Relaxed crystal structures

CsCrSe2 (R-3m), relaxed in PBE:
{"group": "R-3m", "cell": {"a": 3.93, "c": 23.971}, "sites": [["Cs", "3a", 0, 0, 0], ["Cr", "3b", 0, 0, 0.5], ["Se", "6c", 0, 0, 0.2204]]}

CsCr3S5 (C2/m), relaxed in PBE:
{"group": "C2/m", "cell": {"a": 18.116, "b": 3.573, "c": 12.338, "beta": 112.9}, "sites": [["Cs", "4i", 0.2505, 0.5, 0.8424], ["Cr", "2a", 0, 0, 0], ["Cr", "2c", 0, 0, 0.5], ["Cr", "4i", 0.9977, 0.5, 0.2497], ["Cr", "4i", 0.1628, 0, 0.4173], ["S", "4i", 0.0741, 0, 0.2122], ["S", "4i", 0.0788, 0.5, 0.4593], ["S", "4i", 0.0765, 0, 0.708], ["S", "4i", 0.078, 0.5, 0.9605], ["S", "4i", 0.2396, 0.5, 0.3892]]}

CsCrSe2 (Fd-3m), relaxed in PBE:
{"group": "Fd-3m", "origin": 2, "cell": {"a": 11.982}, "sites": [["Cs", "16c", 0, 0, 0], ["Cr", "16d", 0.5, 0.5, 0.5], ["Se", "32e", 0.2779, 0.2779, 0.2779]]}

CsScCr2S5 (C2/m), relaxed in PBE:
{"group": "C2/m", "cell": {"a": 20.276, "b": 3.638, "c": 12.389, "beta": 123.06}, "sites": [["Cs", "4i", 0.2559, 0.5, 0.1715], ["Cr", "2a", 0, 0, 0], ["Cr", "2c", 0, 0, 0.5], ["Sc", "4i", 0.9814, 0.5, 0.2267], ["Cr", "4i", 0.1637, 0.5, 0.3931], ["S", "4i", 0.0752, 0.5, 0.1499], ["S", "4i", 0.0803, 0, 0.4007], ["S", "4i", 0.078, 0.5, 0.641], ["S", "4i", 0.0954, 0, 0.933], ["S", "4i", 0.2373, 0, 0.3854]]}

CsNaCr2S4 (Imma), relaxed in PBE:
{"group": "Imma", "cell": {"a": 8.039, "b": 7.544, "c": 11.054}, "sites": [["Cs", "4a", 0, 0, 0], ["Na", "4d", 0.25, 0.25, 0.75], ["Cr", "4b", 0, 0, 0.5], ["Cr", "4c", 0.25, 0.25, 0.25], ["S", "8h", 0, 0.0339, 0.2802], ["S", "8i", 0.1909, 0.25, 0.4813]]}

CsVS2 (I-42d), relaxed in PBE:
{"group": "I-42d", "cell": {"a": 7.187, "c": 9.405}, "sites": [["V", "4a", 0, 0, 0], ["Cs", "4b", 0, 0, 0.5], ["S", "8d", 0.1051, 0.25, 0.125]]}

CsCrTe2 (R-3m), relaxed in PBE:
{"group": "R-3m", "cell": {"a": 4.225, "c": 25.661}, "sites": [["Cs", "3a", 0, 0, 0], ["Cr", "3b", 0, 0, 0.5], ["Te", "6c", 0, 0, 0.2209]]}
